Relaxed structures from a DFT study of the etch step (*NH)(*O)2SiF + HF(g) + HF(g) → (*NH)(*O)SiF2 + *OH + HF(g) (HF breaking the Si-O back bond, with a second HF as the proton's relay; NH in place of one of the site's O neighbours) on α-cristobalite SiO2(101) with 4.9 single silanols per nm²

They can include metastable forms, forms that only their symmetry keeps from distorting, and reference structures, such as a clean host or a free molecule. Many lattices were held, and may come from another functional. Learned potentials proposed many of the starting structures, and made any amorphous part.

A slab (3 F, 18 H, 1 N, 62 O and 32 Si atoms), relaxed in r2SCAN+rVV10 with the first 40 atoms held:
116
Lattice="12.8567 0 0 -2.0524 12.6918 0 0 0 25" pbc="T T F"
H 7.08 2.814 6
H 3.353 5.987 6
H -0.375 9.16 6
H 8.755 12.333 6
H 1.73 0.184 6.474
H 10.859 3.357 6.474
H 7.132 6.53 6.474
H 3.405 9.703 6.474
O 5.86 1.102 7.332
O 2.133 4.275 7.332
O 11.262 7.448 7.332
O 7.535 10.621 7.332
Si 6.589 2.542 7.355
Si 2.862 5.715 7.355
Si -0.866 8.888 7.355
Si 8.264 12.061 7.355
Si 2.254 0.295 7.843
O 9.267 0.518 7.774
Si 11.383 3.467 7.843
O 5.539 3.691 7.774
Si 7.656 6.64 7.843
O 1.812 6.864 7.774
Si 3.929 9.813 7.843
O 10.941 10.037 7.774
O 0 2.816 7.898
O 9.129 5.989 7.898
O 5.402 9.162 7.898
O 1.675 12.335 7.898
Si 5.232 0.017 8.345
O 2.383 1.84 8.29
Si 1.505 3.19 8.345
O 11.512 5.013 8.29
Si 10.634 6.363 8.345
O 7.785 8.186 8.29
Si 6.907 9.536 8.345
O 4.058 11.358 8.29
O 7.806 2.577 8.414
O 4.078 5.75 8.414
O 0.351 8.923 8.414
O 9.481 12.096 8.414
Si 10.778 11.238 8.847
Si 9.107 1.717 8.856
O 10.408 2.673 8.866
Si 5.377 4.892 8.853
O 6.679 5.848 8.866
Si 1.648 8.064 8.851
O 2.952 9.021 8.867
O -0.771 12.189 8.866
O 1.555 3.891 9.789
O 10.646 7.02 9.82
O 6.954 10.152 9.832
O 5.239 0.613 9.863
O 5.183 4.304 10.347
O 1.432 7.492 10.346
O 10.554 10.664 10.336
O 8.925 1.129 10.355
O 0.229 2.142 11.173
Si 0.907 3.608 11.23
Si 4.579 0.37 11.314
O 9.191 5.394 11.256
Si 9.999 6.795 11.281
O 5.457 8.522 11.276
Si 6.296 9.906 11.275
O 1.75 11.647 11.302
O -0.168 4.754 11.585
O 9.009 8.018 11.641
O 5.281 11.145 11.556
O 3.61 1.588 11.728
Si 9.497 1.394 11.854
Si 5.711 4.505 11.868
Si 1.938 7.643 11.876
Si 11.082 10.861 11.851
O 10.989 0.792 12.02
O 3.417 7.022 12.04
O -0.333 10.146 12.014
O 7.179 3.869 12.055
O 9.626 2.975 12.172
O 5.817 6.072 12.245
O -1.559 12.422 12.215
Si 12.534 1.122 12.311
O 2.089 3.68 12.325
O 2.051 9.201 12.316
Si 8.71 4.297 12.353
O 11.187 6.776 12.378
Si 4.948 7.423 12.363
O 7.424 9.925 12.424
Si 1.183 10.564 12.37
O 5.756 0.331 12.471
Si -0.384 5.872 12.744
Si 5.128 12.229 12.728
Si 3.359 2.805 12.786
O 0.912 6.842 12.834
Si 8.788 9.128 12.81
O 10.027 10.166 12.849
N 8.45 0.608 12.939
O 4.687 3.721 12.85
O -0.117 1.821 13.77
O 1.342 11.302 13.809
H 5.458 0.876 13.904
H 8.573 0.884 13.916
O 8.815 4.899 13.851
O 5.193 7.975 13.871
H 0.782 1.8 14.134
H 4.911 8.863 14.109
F 4.883 11.463 14.101
O 2.899 2.231 14.234
H 9.694 5.045 14.223
O -0.727 5.144 14.154
H -0.433 4.232 14.271
O 8.683 8.483 14.282
H 7.938 7.902 14.469
H 1.074 10.838 14.606
F 5.384 1.22 14.81
H 3.573 1.784 14.762
H 6.929 1.525 15.454
F 7.85 1.569 15.625

A slab (3 F, 18 H, 1 N, 62 O and 32 Si atoms), relaxed in r2SCAN+rVV10 with the first 40 atoms held:
116
Lattice="12.8567 0 0 -2.0524 12.6918 0 0 0 25" pbc="T T F"
H 7.08 2.814 6
H 3.353 5.987 6
H -0.375 9.16 6
H 8.755 12.333 6
H 1.73 0.184 6.474
H 10.859 3.357 6.474
H 7.132 6.53 6.474
H 3.405 9.703 6.474
O 5.86 1.102 7.332
O 2.133 4.275 7.332
O 11.262 7.448 7.332
O 7.535 10.621 7.332
Si 6.589 2.542 7.355
Si 2.862 5.715 7.355
Si -0.866 8.888 7.355
Si 8.264 12.061 7.355
Si 2.254 0.295 7.843
O 9.267 0.518 7.774
Si 11.383 3.467 7.843
O 5.539 3.691 7.774
Si 7.656 6.64 7.843
O 1.812 6.864 7.774
Si 3.929 9.813 7.843
O 10.941 10.037 7.774
O 0 2.816 7.898
O 9.129 5.989 7.898
O 5.402 9.162 7.898
O 1.675 12.335 7.898
Si 5.232 0.017 8.345
O 2.383 1.84 8.29
Si 1.505 3.19 8.345
O 11.512 5.013 8.29
Si 10.634 6.363 8.345
O 7.785 8.186 8.29
Si 6.907 9.536 8.345
O 4.058 11.358 8.29
O 7.806 2.577 8.414
O 4.078 5.75 8.414
O 0.351 8.923 8.414
O 9.481 12.096 8.414
Si 10.776 11.237 8.847
Si 9.105 1.712 8.857
O 10.408 2.671 8.867
Si 5.378 4.894 8.851
O 6.68 5.848 8.867
Si 1.649 8.063 8.858
O 2.949 9.027 8.866
O -0.768 12.189 8.868
O 1.586 3.9 9.788
O 10.66 7.022 9.816
O 6.901 10.187 9.82
O 5.217 0.613 9.856
O 8.912 1.108 10.347
O 5.209 4.297 10.348
O 10.548 10.661 10.332
O 1.462 7.485 10.355
O 0.43 2.085 11.198
Si 4.632 0.362 11.319
Si 1.008 3.589 11.253
O 9.286 5.345 11.262
Si 10.051 6.771 11.289
Si 6.308 10.03 11.314
O 5.461 8.64 11.368
O 1.974 11.601 11.522
O -0.12 4.669 11.643
O 9.036 7.96 11.671
O 5.401 11.334 11.664
O 11.115 0.761 11.799
Si 9.598 1.316 11.803
O 3.689 1.564 11.791
Si 5.786 4.524 11.848
O -0.232 10.123 11.848
Si -1.697 10.806 11.823
Si 2.003 7.603 11.881
O 7.246 3.852 12.025
O 3.492 6.996 12.008
O 9.686 2.899 12.149
O 5.888 6.094 12.198
O -1.475 12.358 12.23
Si 12.621 1.058 12.262
O 2.214 3.711 12.326
Si 8.794 4.235 12.336
O 5.961 0.498 12.391
O 11.265 6.759 12.356
Si 5.006 7.447 12.373
O 2.11 9.144 12.364
O 7.533 9.981 12.368
Si 1.216 10.484 12.459
H 6.031 1.381 12.798
Si 3.447 2.813 12.827
Si -0.328 5.839 12.755
O 0.996 6.764 12.83
Si 8.839 9.121 12.797
O 10.148 10.074 12.838
O 4.818 3.678 12.855
N 8.716 0.521 13.025
Si 5.3 12.205 13.084
O -0.179 1.74 13.744
H 8.893 0.966 13.921
O 8.9 4.791 13.851
O 5.237 7.919 13.908
F 5.057 10.873 13.988
O 1.013 11.017 13.956
H 5.046 8.842 14.118
H 0.662 1.653 14.213
H 9.777 5.014 14.191
O -0.719 5.155 14.178
O 3.021 2.253 14.279
H -0.391 4.264 14.341
O 8.661 8.511 14.28
F 6.83 0.376 14.545
H 7.843 8.039 14.467
H 1.647 11.552 14.453
H 3.573 1.597 14.736
H 5.523 0.239 15.072
F 4.565 0.199 15.275

A slab (3 F, 18 H, 1 N, 62 O and 32 Si atoms), relaxed in r2SCAN+rVV10 with the first 40 atoms held:
116
Lattice="12.8567 0 0 -2.0524 12.6918 0 0 0 25" pbc="T T F"
H 7.08 2.814 6
H 3.353 5.987 6
H -0.375 9.16 6
H 8.755 12.333 6
H 1.73 0.184 6.474
H 10.859 3.357 6.474
H 7.132 6.53 6.474
H 3.405 9.703 6.474
O 5.86 1.102 7.332
O 2.133 4.275 7.332
O 11.262 7.448 7.332
O 7.535 10.621 7.332
Si 6.589 2.542 7.355
Si 2.862 5.715 7.355
Si -0.866 8.888 7.355
Si 8.264 12.061 7.355
Si 2.254 0.295 7.843
O 9.267 0.518 7.774
Si 11.383 3.467 7.843
O 5.539 3.691 7.774
Si 7.656 6.64 7.843
O 1.812 6.864 7.774
Si 3.929 9.813 7.843
O 10.941 10.037 7.774
O 0 2.816 7.898
O 9.129 5.989 7.898
O 5.402 9.162 7.898
O 1.675 12.335 7.898
Si 5.232 0.017 8.345
O 2.383 1.84 8.29
Si 1.505 3.19 8.345
O 11.512 5.013 8.29
Si 10.634 6.363 8.345
O 7.785 8.186 8.29
Si 6.907 9.536 8.345
O 4.058 11.358 8.29
O 7.806 2.577 8.414
O 4.078 5.75 8.414
O 0.351 8.923 8.414
O 9.481 12.096 8.414
Si 5.378 4.893 8.849
Si 1.65 8.066 8.849
Si 10.78 11.239 8.844
Si 9.103 1.71 8.864
O 10.407 2.668 8.869
O 6.68 5.851 8.866
O 2.954 9.023 8.868
O -0.771 12.192 8.867
O 5.225 0.638 9.834
O 1.577 3.888 9.792
O 10.695 6.994 9.827
O 6.867 10.21 9.817
O 5.21 4.302 10.345
O 1.461 7.487 10.343
O 10.568 10.657 10.331
O 8.916 1.121 10.375
O 0.34 2.099 11.192
Si 0.975 3.582 11.248
O 9.303 5.311 11.259
Si 10.112 6.712 11.302
Si 6.491 9.883 11.346
Si 4.71 0.514 11.355
O 5.715 8.467 11.376
O 3.543 1.609 11.634
O -0.123 4.698 11.621
O 9.105 7.888 11.714
O -0.073 10.233 11.697
O 2.147 11.715 11.673
Si 9.587 1.345 11.84
Si 2.046 7.625 11.845
Si -1.578 10.809 11.778
O 11.076 0.724 11.887
Si 5.771 4.463 11.856
O 3.544 7.013 11.921
O 7.24 3.777 11.995
O 5.546 11.039 12.022
H 6.5 1.603 12.214
O 9.712 2.92 12.178
O 7.819 9.984 12.242
O -1.472 12.362 12.216
Si 12.606 1.05 12.28
O 2.15 3.712 12.349
Si 8.771 4.225 12.332
O 5.922 6.011 12.277
O 2.196 9.166 12.318
O 5.935 0.837 12.372
O 11.304 6.725 12.391
Si 5.054 7.369 12.373
Si 1.336 10.537 12.435
Si 3.399 2.778 12.761
O 4.758 3.662 12.828
Si -0.256 5.841 12.768
O 1.057 6.791 12.815
Si 9.04 9.087 12.803
O 10.398 9.959 12.83
N 8.641 0.659 13.103
Si 5.863 11.854 13.373
O -0.145 1.717 13.764
O 8.801 4.799 13.845
O 5.174 7.894 13.907
H 8.914 1.107 13.976
O 1.05 10.887 13.98
H 0.73 1.672 14.176
O 2.979 2.18 14.206
H 9.647 5.087 14.209
O -0.572 5.164 14.208
H 4.492 8.479 14.247
O 8.791 8.566 14.307
F 4.515 11.897 14.258
H -0.241 4.273 14.364
F 6.728 11.037 14.421
H 1.49 11.605 14.448
H 7.906 8.273 14.543
H 3.599 1.599 14.672
H 5.379 0.012 14.847
F 4.559 0.245 15.263

A slab (3 F, 18 H, 1 N, 62 O and 32 Si atoms), relaxed in r2SCAN+rVV10 with the first 40 atoms held:
116
Lattice="12.8567 0 0 -2.0524 12.6918 0 0 0 25" pbc="T T F"
H 7.08 2.814 6
H 3.353 5.987 6
H -0.375 9.16 6
H 8.755 12.333 6
H 1.73 0.184 6.474
H 10.859 3.357 6.474
H 7.132 6.53 6.474
H 3.405 9.703 6.474
O 5.86 1.102 7.332
O 2.133 4.275 7.332
O 11.262 7.448 7.332
O 7.535 10.621 7.332
Si 6.589 2.542 7.355
Si 2.862 5.715 7.355
Si -0.866 8.888 7.355
Si 8.264 12.061 7.355
Si 2.254 0.295 7.843
O 9.267 0.518 7.774
Si 11.383 3.467 7.843
O 5.539 3.691 7.774
Si 7.656 6.64 7.843
O 1.812 6.864 7.774
Si 3.929 9.813 7.843
O 10.941 10.037 7.774
O 0 2.816 7.898
O 9.129 5.989 7.898
O 5.402 9.162 7.898
O 1.675 12.335 7.898
Si 5.232 0.017 8.345
O 2.383 1.84 8.29
Si 1.505 3.19 8.345
O 11.512 5.013 8.29
Si 10.634 6.363 8.345
O 7.785 8.186 8.29
Si 6.907 9.536 8.345
O 4.058 11.358 8.29
O 7.806 2.577 8.414
O 4.078 5.75 8.414
O 0.351 8.923 8.414
O 9.481 12.096 8.414
Si 1.645 8.064 8.842
Si 9.101 1.716 8.857
O 10.41 2.666 8.867
Si 5.379 4.896 8.854
O 6.681 5.85 8.865
O 2.952 9.018 8.87
Si 10.779 11.238 8.85
O -0.771 12.191 8.866
O 5.255 0.638 9.835
O 1.55 3.843 9.822
O 10.726 7.019 9.806
O 6.923 10.141 9.848
O 1.401 7.461 10.318
O 10.57 10.667 10.344
O 8.872 1.154 10.359
O 5.199 4.35 10.367
O 9.233 5.395 11.21
Si 10.062 6.785 11.249
Si 4.618 0.395 11.29
O 0.251 2.143 11.302
Si 0.95 3.598 11.299
O 5.498 8.497 11.323
Si 6.312 9.899 11.322
O 1.739 11.692 11.292
O 9.073 8.02 11.536
O 3.612 1.607 11.642
O -0.097 4.767 11.663
O 5.294 11.11 11.671
Si 9.482 1.385 11.846
Si 1.947 7.634 11.824
O 10.962 0.737 11.923
Si 5.75 4.535 11.882
O 3.416 6.979 11.947
Si 11.093 10.845 11.864
O 7.226 3.915 12.045
O -0.3 10.168 12.018
O 9.642 2.964 12.193
O 2.112 9.207 12.192
Si 8.77 4.314 12.329
O 5.831 6.091 12.333
Si 1.232 10.548 12.312
O -1.582 12.401 12.265
O 5.784 0.372 12.403
Si 12.473 1.084 12.35
O 2.146 3.639 12.394
O 11.21 6.757 12.38
Si 4.909 7.415 12.369
O 7.472 9.88 12.446
Si 3.451 2.762 12.762
Si -0.333 5.909 12.801
O 0.948 6.897 12.845
Si 8.83 9.047 12.766
Si 5.089 12.268 12.78
O 4.741 3.725 12.858
O 10.06 10.1 12.851
N 8.467 0.603 12.964
O 9.05 4.911 13.816
H 8.789 0.674 13.924
O 12.458 1.68 13.857
O 4.921 8.028 13.886
O 1.496 11.031 13.865
H 8.839 5.84 13.995
O 8.706 8.146 14.098
H 1.329 11.942 14.131
H 0.409 2.048 14.227
O 3.215 1.987 14.182
H 4.139 8.526 14.218
F 4.83 11.592 14.191
O -0.518 5.265 14.269
H 11.454 4.937 14.472
H 2.45 10.031 14.69
H 8.037 8.371 14.779
H 3.537 2.414 14.98
H 5.978 8.334 14.962
F 2.97 9.332 15.089
F 6.638 8.558 15.634

A slab (3 F, 18 H, 1 N, 62 O and 32 Si atoms), relaxed in r2SCAN+rVV10 with the first 40 atoms held:
116
Lattice="12.8567 0 0 -2.0524 12.6918 0 0 0 25" pbc="T T F"
H 7.08 2.814 6
H 3.353 5.987 6
H -0.375 9.16 6
H 8.755 12.333 6
H 1.73 0.184 6.474
H 10.859 3.357 6.474
H 7.132 6.53 6.474
H 3.405 9.703 6.474
O 5.86 1.102 7.332
O 2.133 4.275 7.332
O 11.262 7.448 7.332
O 7.535 10.621 7.332
Si 6.589 2.542 7.355
Si 2.862 5.715 7.355
Si -0.866 8.888 7.355
Si 8.264 12.061 7.355
Si 2.254 0.295 7.843
O 9.267 0.518 7.774
Si 11.383 3.467 7.843
O 5.539 3.691 7.774
Si 7.656 6.64 7.843
O 1.812 6.864 7.774
Si 3.929 9.813 7.843
O 10.941 10.037 7.774
O 0 2.816 7.898
O 9.129 5.989 7.898
O 5.402 9.162 7.898
O 1.675 12.335 7.898
Si 5.232 0.017 8.345
O 2.383 1.84 8.29
Si 1.505 3.19 8.345
O 11.512 5.013 8.29
Si 10.634 6.363 8.345
O 7.785 8.186 8.29
Si 6.907 9.536 8.345
O 4.058 11.358 8.29
O 7.806 2.577 8.414
O 4.078 5.75 8.414
O 0.351 8.923 8.414
O 9.481 12.096 8.414
Si 1.646 8.067 8.844
Si 10.779 11.237 8.85
Si 9.103 1.718 8.855
O 10.409 2.669 8.867
Si 5.377 4.892 8.855
O 6.679 5.849 8.866
O 2.957 9.016 8.87
O -0.772 12.19 8.865
O 5.275 0.64 9.832
O 1.542 3.861 9.812
O 10.719 7.014 9.81
O 6.914 10.133 9.854
O 1.403 7.499 10.334
O 10.56 10.656 10.337
O 8.898 1.146 10.36
O 5.185 4.327 10.359
O 9.217 5.394 11.213
O 1.788 11.637 11.235
Si 4.619 0.363 11.274
O 0.272 2.141 11.282
Si 0.958 3.603 11.293
Si 10.061 6.775 11.255
Si 6.336 9.875 11.337
O 5.551 8.458 11.363
O 3.604 1.558 11.633
O 9.076 8.012 11.558
O -0.1 4.759 11.674
O 5.293 11.063 11.714
Si 9.516 1.393 11.842
Si 1.948 7.655 11.843
Si -1.736 10.835 11.846
Si 5.731 4.465 11.88
O 3.417 6.99 11.943
O 10.994 0.758 11.96
O 7.222 3.87 12.016
O -0.276 10.147 11.964
O 9.652 2.97 12.191
O -1.552 12.391 12.229
Si 8.752 4.304 12.321
O 5.81 6.022 12.341
O 2.121 9.21 12.283
Si 1.238 10.57 12.324
O 5.795 0.356 12.391
Si 12.524 1.082 12.35
O 2.173 3.661 12.36
O 11.209 6.741 12.384
Si 4.921 7.361 12.369
O 7.506 9.899 12.448
Si 5.11 12.282 12.75
Si 3.415 2.711 12.762
O 4.745 3.629 12.85
Si -0.328 5.903 12.809
O 0.949 6.898 12.849
Si 8.858 9.056 12.775
O 10.098 10.095 12.852
N 8.492 0.597 12.951
O 9 4.892 13.815
O 1.38 11.296 13.776
H 8.816 0.659 13.911
O 12.578 1.678 13.854
O 4.936 7.946 13.907
H 8.803 5.822 13.998
O 8.713 8.176 14.122
H 0.583 1.896 14.23
O 3.03 2.012 14.178
H 4.152 8.428 14.223
F 4.87 11.64 14.218
H 3.303 1.095 14.3
O -0.495 5.287 14.289
H 11.516 4.87 14.49
H 1.68 10.738 14.504
H 8.069 8.451 14.803
H 3.945 10.51 14.894
H 5.991 8.381 14.955
F 3.363 9.808 15.148
F 6.605 8.743 15.607

A slab (3 F, 18 H, 1 N, 62 O and 32 Si atoms), relaxed in r2SCAN+rVV10 with the first 40 atoms held:
116
Lattice="12.8567 0 0 -2.0524 12.6918 0 0 0 25" pbc="T T F"
H 7.08 2.814 6
H 3.353 5.987 6
H -0.375 9.16 6
H 8.755 12.333 6
H 1.73 0.184 6.474
H 10.859 3.357 6.474
H 7.132 6.53 6.474
H 3.405 9.703 6.474
O 5.86 1.102 7.332
O 2.133 4.275 7.332
O 11.262 7.448 7.332
O 7.535 10.621 7.332
Si 6.589 2.542 7.355
Si 2.862 5.715 7.355
Si -0.866 8.888 7.355
Si 8.264 12.061 7.355
Si 2.254 0.295 7.843
O 9.267 0.518 7.774
Si 11.383 3.467 7.843
O 5.539 3.691 7.774
Si 7.656 6.64 7.843
O 1.812 6.864 7.774
Si 3.929 9.813 7.843
O 10.941 10.037 7.774
O 0 2.816 7.898
O 9.129 5.989 7.898
O 5.402 9.162 7.898
O 1.675 12.335 7.898
Si 5.232 0.017 8.345
O 2.383 1.84 8.29
Si 1.505 3.19 8.345
O 11.512 5.013 8.29
Si 10.634 6.363 8.345
O 7.785 8.186 8.29
Si 6.907 9.536 8.345
O 4.058 11.358 8.29
O 7.806 2.577 8.414
O 4.078 5.75 8.414
O 0.351 8.923 8.414
O 9.481 12.096 8.414
Si 1.646 8.064 8.85
Si 10.78 11.239 8.85
Si 9.104 1.718 8.86
O 10.41 2.67 8.866
Si 5.378 4.893 8.856
O 6.681 5.848 8.865
O 2.953 9.016 8.868
O -0.772 12.192 8.867
O 5.251 0.638 9.832
O 1.561 3.863 9.808
O 10.695 7.029 9.808
O 6.911 10.146 9.845
O 1.395 7.484 10.335
O 10.571 10.669 10.348
O 8.911 1.165 10.375
O 5.195 4.321 10.358
O 0.217 2.124 11.199
O 9.216 5.348 11.161
Si 10.02 6.75 11.235
O 1.75 11.632 11.235
Si 4.583 0.36 11.27
Si 0.923 3.579 11.254
O 5.467 8.481 11.276
Si 6.264 9.887 11.306
O 3.563 1.565 11.616
O -0.148 4.734 11.607
O 8.996 7.951 11.577
O 5.259 11.106 11.662
Si 9.464 1.402 11.884
Si 5.687 4.507 11.894
Si 1.928 7.634 11.855
Si 11.089 10.854 11.87
O 3.391 6.976 11.974
O 10.957 0.808 12.065
O 7.179 3.922 12.1
O -0.312 10.191 12.06
O 9.601 2.982 12.247
Si 12.506 1.124 12.345
Si 8.718 4.33 12.326
O 5.766 6.06 12.326
O 2.067 9.193 12.274
O -1.612 12.409 12.276
O 5.743 0.369 12.394
O 2.09 3.628 12.374
O 11.167 6.742 12.372
Si 4.895 7.427 12.378
O 7.446 9.889 12.419
Si 1.229 10.569 12.351
Si 3.372 2.713 12.746
Si -0.381 5.866 12.745
Si 8.792 9.065 12.726
O 4.678 3.659 12.836
O 0.897 6.852 12.832
O 10.034 10.087 12.833
Si 5.045 12.262 12.77
N 8.427 0.595 12.964
O -0.141 1.831 13.801
O 8.928 5.089 13.764
O 4.993 8.182 13.788
O 1.411 11.262 13.817
H 8.72 0.678 13.932
H 9.825 5.033 14.129
H 8.668 7.286 14.089
H 0.762 1.795 14.152
O 2.979 2.012 14.165
O -0.76 5.149 14.158
O 8.639 8.256 14.156
F 4.77 11.598 14.185
H -0.408 4.263 14.31
H 3.375 1.154 14.356
H 2.129 10.927 14.363
H 5.05 7.732 14.651
H 7.946 8.633 15.442
F 5.507 7.275 16.221
H 6.257 7.859 16.335
F 7.476 8.791 16.283

A slab (3 F, 18 H, 1 N, 62 O and 32 Si atoms), relaxed in r2SCAN+rVV10 with the first 40 atoms held:
116
Lattice="12.8567 0 0 -2.0524 12.6918 0 0 0 25" pbc="T T F"
H 7.08 2.814 6
H 3.353 5.987 6
H -0.375 9.16 6
H 8.755 12.333 6
H 1.73 0.184 6.474
H 10.859 3.357 6.474
H 7.132 6.53 6.474
H 3.405 9.703 6.474
O 5.86 1.102 7.332
O 2.133 4.275 7.332
O 11.262 7.448 7.332
O 7.535 10.621 7.332
Si 6.589 2.542 7.355
Si 2.862 5.715 7.355
Si -0.866 8.888 7.355
Si 8.264 12.061 7.355
Si 2.254 0.295 7.843
O 9.267 0.518 7.774
Si 11.383 3.467 7.843
O 5.539 3.691 7.774
Si 7.656 6.64 7.843
O 1.812 6.864 7.774
Si 3.929 9.813 7.843
O 10.941 10.037 7.774
O 0 2.816 7.898
O 9.129 5.989 7.898
O 5.402 9.162 7.898
O 1.675 12.335 7.898
Si 5.232 0.017 8.345
O 2.383 1.84 8.29
Si 1.505 3.19 8.345
O 11.512 5.013 8.29
Si 10.634 6.363 8.345
O 7.785 8.186 8.29
Si 6.907 9.536 8.345
O 4.058 11.358 8.29
O 7.806 2.577 8.414
O 4.078 5.75 8.414
O 0.351 8.923 8.414
O 9.481 12.096 8.414
Si 9.107 1.717 8.857
O 10.409 2.674 8.866
Si 5.379 4.892 8.852
O 6.679 5.85 8.864
Si 1.649 8.063 8.851
O 2.951 9.023 8.867
Si 10.778 11.238 8.851
O -0.772 12.189 8.867
O 5.225 0.635 9.837
O 1.557 3.865 9.808
O 10.679 7.034 9.808
O 6.904 10.173 9.831
O 5.205 4.3 10.346
O 1.447 7.476 10.342
O 10.551 10.666 10.344
O 8.93 1.145 10.363
O 0.211 2.145 11.216
O 9.189 5.393 11.185
Si 9.997 6.793 11.243
Si 4.546 0.422 11.282
Si 0.911 3.603 11.256
O 5.451 8.548 11.298
Si 6.262 9.947 11.292
O 1.697 11.704 11.303
O 3.56 1.653 11.617
O -0.158 4.767 11.589
O 8.993 8.008 11.579
O 5.265 11.181 11.636
Si 9.477 1.418 11.871
Si 5.71 4.531 11.87
Si 1.935 7.667 11.875
Si 11.058 10.849 11.869
O -0.347 10.163 12.05
O 10.961 0.806 12.06
O 7.187 3.922 12.106
O 3.405 7.049 12.092
O 9.624 3.002 12.192
O 5.812 6.103 12.217
Si 12.509 1.122 12.348
Si 8.727 4.338 12.333
O 2.042 9.235 12.26
O -1.609 12.407 12.255
O 5.712 0.426 12.403
O 2.069 3.677 12.384
O 11.155 6.776 12.373
Si 4.939 7.453 12.39
O 7.431 9.963 12.404
Si 1.178 10.593 12.359
Si -0.393 5.895 12.732
Si 5.04 12.342 12.725
Si 3.372 2.795 12.76
O 4.678 3.743 12.838
O 0.885 6.884 12.83
Si 8.749 9.096 12.757
O 10.012 10.107 12.853
N 8.4 0.675 12.955
O -0.129 1.806 13.813
O 8.949 5.031 13.793
O 1.375 11.28 13.828
H 8.413 1.073 13.894
O 5.068 8.051 13.888
H 9.854 4.988 14.137
O -0.762 5.178 14.147
H 0.778 1.776 14.156
O 2.999 2.126 14.192
H 5.954 8.202 14.24
O 8.428 8.347 14.162
F 4.704 11.673 14.156
H -0.381 4.308 14.319
H 8.714 7.431 14.263
H 3.615 1.494 14.587
H 1.139 10.75 14.594
H 3.384 12.47 14.925
F 5.085 0.487 15.444
F 7.36 1.821 15.482
H 6.503 1.458 15.585

A slab (2 F, 17 H, 1 N, 62 O and 32 Si atoms), relaxed in r2SCAN+rVV10 with the first 40 atoms held:
114
Lattice="12.8567 0 0 -2.0524 12.6918 0 0 0 25" pbc="T T F"
H 7.08 2.814 6
H 3.353 5.987 6
H -0.375 9.16 6
H 8.755 12.333 6
H 1.73 0.184 6.474
H 10.859 3.357 6.474
H 7.132 6.53 6.474
H 3.405 9.703 6.474
O 5.86 1.102 7.332
O 2.133 4.275 7.332
O 11.262 7.448 7.332
O 7.535 10.621 7.332
Si 6.589 2.542 7.355
Si 2.862 5.715 7.355
Si -0.866 8.888 7.355
Si 8.264 12.061 7.355
Si 2.254 0.295 7.843
O 9.267 0.518 7.774
Si 11.383 3.467 7.843
O 5.539 3.691 7.774
Si 7.656 6.64 7.843
O 1.812 6.864 7.774
Si 3.929 9.813 7.843
O 10.941 10.037 7.774
O 0 2.816 7.898
O 9.129 5.989 7.898
O 5.402 9.162 7.898
O 1.675 12.335 7.898
Si 5.232 0.017 8.345
O 2.383 1.84 8.29
Si 1.505 3.19 8.345
O 11.512 5.013 8.29
Si 10.634 6.363 8.345
O 7.785 8.186 8.29
Si 6.907 9.536 8.345
O 4.058 11.358 8.29
O 7.806 2.577 8.414
O 4.078 5.75 8.414
O 0.351 8.923 8.414
O 9.481 12.096 8.414
Si 5.376 4.891 8.847
Si 1.651 8.068 8.848
Si 9.102 1.714 8.862
O 10.407 2.668 8.868
O 6.679 5.849 8.867
O 2.957 9.02 8.867
Si 10.783 11.238 8.853
O -0.771 12.193 8.866
O 5.288 0.704 9.802
O 1.547 3.838 9.817
O 10.697 6.969 9.838
O 6.842 10.186 9.831
O 5.166 4.295 10.331
O 1.442 7.51 10.348
O 8.9 1.134 10.369
O 10.601 10.663 10.351
Si 4.559 0.484 11.218
O 0.103 2.14 11.197
O 1.929 11.663 11.223
Si 0.874 3.565 11.251
O 9.23 5.311 11.25
Si 10.065 6.699 11.295
O 5.615 8.421 11.334
Si 6.399 9.836 11.339
O 3.381 1.581 11.444
O -0.146 4.764 11.586
O 9.078 7.907 11.66
Si 9.429 1.368 11.885
Si 5.663 4.422 11.864
Si 1.974 7.677 11.865
Si -1.685 10.86 11.858
O 7.147 3.79 12.022
O 3.448 7.034 12.015
O -0.187 10.286 11.996
O 5.459 10.995 12.017
O 10.896 0.715 12.07
H 6.465 1.097 12.342
Si 12.442 1.101 12.337
O 9.581 2.933 12.251
Si 8.663 4.264 12.348
O 5.791 5.968 12.313
O 2.146 9.233 12.296
O 7.686 9.9 12.288
Si 1.341 10.639 12.336
O -1.619 12.424 12.256
O 5.572 0.73 12.449
O 2.018 3.602 12.395
O 11.208 6.691 12.436
Si 4.982 7.357 12.39
Si 3.298 2.651 12.675
O 4.619 3.589 12.775
Si -0.305 5.856 12.776
O 0.946 6.887 12.827
Si 8.949 9.047 12.802
O 10.239 10.013 12.86
N 8.296 0.71 13.018
Si 5.728 11.818 13.38
O -0.223 1.807 13.796
O 8.682 4.887 13.842
O 1.478 11.35 13.799
H 8.306 1.297 13.852
O 5.194 7.927 13.901
O 2.949 1.883 14.068
H 2.387 11.471 14.106
H 3.288 0.986 14.179
H 0.675 1.752 14.157
H -0.373 4.174 14.247
O -0.524 5.126 14.204
H 9.504 5.252 14.188
O 8.738 8.438 14.281
H 4.545 8.533 14.266
F 4.4 11.77 14.263
F 6.731 11.137 14.393
H 7.865 8.096 14.498
